Relaxed point defects in W3CoN6 (Cm)

Each is one defect in a periodic cell, named by the atoms that it adds and removes. Nearby atoms may have rearranged, and its site needn't be the most stable one. Unless it was free, the lattice is the bulk crystal's, which may come from another functional.

One N vacancy (Co8N47W24), relaxed in r2SCAN:
79
Lattice="-10.0325 0 0.0742 1.71 8.6563 -4.8971 1.71 -8.6563 -4.8971" pbc="T T T"
N -5.757 1.423 -8.835
N 1.86 0.008 -8.572
N -0.764 1.336 -8.55
N -5.823 -1.303 -8.513
N -0.758 -1.319 -8.542
N -3.2 0.046 -8.545
Co -1.574 0.022 -7.352
Co 0.919 -4.359 -7.314
Co -6.667 -0.049 -7.289
Co 0.876 4.35 -7.318
N -4.901 -5.699 -6.085
N -4.865 -2.975 -6.054
N 0.131 -2.965 -6.088
N -2.329 -1.323 -6.095
N -5.136 0.011 -6.052
N -2.323 1.355 -6.074
N 0.153 2.985 -6.055
N 0.139 5.684 -6.07
N 0.199 -5.719 -6.003
N -7.659 -4.395 -5.955
N -2.643 -4.329 -6.049
N -7.364 -1.343 -6.044
N -0.123 0.021 -6.05
N -7.378 1.372 -6.023
N -4.849 2.988 -6.047
N -7.66 4.319 -5.996
N -2.624 4.318 -6.028
N -4.839 5.685 -6.038
W -5.85 -4.323 -4.969
W -0.854 -4.313 -4.966
W -3.348 0.004 -5.028
W 1.683 0.013 -4.98
W -5.849 4.333 -4.96
W -5.709 -7.248 -4.869
W -0.834 4.325 -4.948
W -0.773 -7.213 -4.786
W -3.283 -5.818 -4.793
W -3.302 -2.864 -4.755
W -8.324 -2.827 -4.755
W -5.789 -1.469 -4.751
W -0.777 -1.478 -4.797
W -0.784 1.47 -4.765
W -5.802 7.196 -4.762
W -0.765 7.165 -4.81
W -5.81 1.454 -4.731
W -8.311 2.854 -4.701
W -3.303 2.868 -4.745
W -8.304 5.786 -4.725
W -3.279 5.797 -4.746
W -8.405 -5.649 -4.479
N -5.023 -5.642 -3.667
N -2.501 -1.309 -3.677
N -2.5 1.301 -3.661
N -0.038 -5.614 -3.564
N -2.439 -4.328 -3.627
N -4.984 -3.009 -3.624
N 0 -2.981 -3.64
N -7.501 -1.349 -3.629
N -4.918 -0.004 -3.608
N 0.105 0.008 -3.617
N -7.51 1.308 -3.562
N -5.016 3.014 -3.626
N 0.008 2.998 -3.629
N -7.432 4.321 -3.581
N -2.428 4.309 -3.596
N 0.014 5.646 -3.634
N -5.014 5.667 -3.625
N -7.413 -4.272 -3.529
Co -3.295 -0.011 -2.463
Co -5.796 -4.318 -2.408
Co -8.272 -0.089 -2.397
Co -5.824 4.333 -2.431
N -9.1 -1.408 -1.173
N -4.033 -1.374 -1.184
N -6.788 -0.035 -1.203
N -1.791 0.014 -1.194
N -4.035 1.361 -1.196
W 0 -0.057 -0.184
W -5.002 -0.009 -0.099
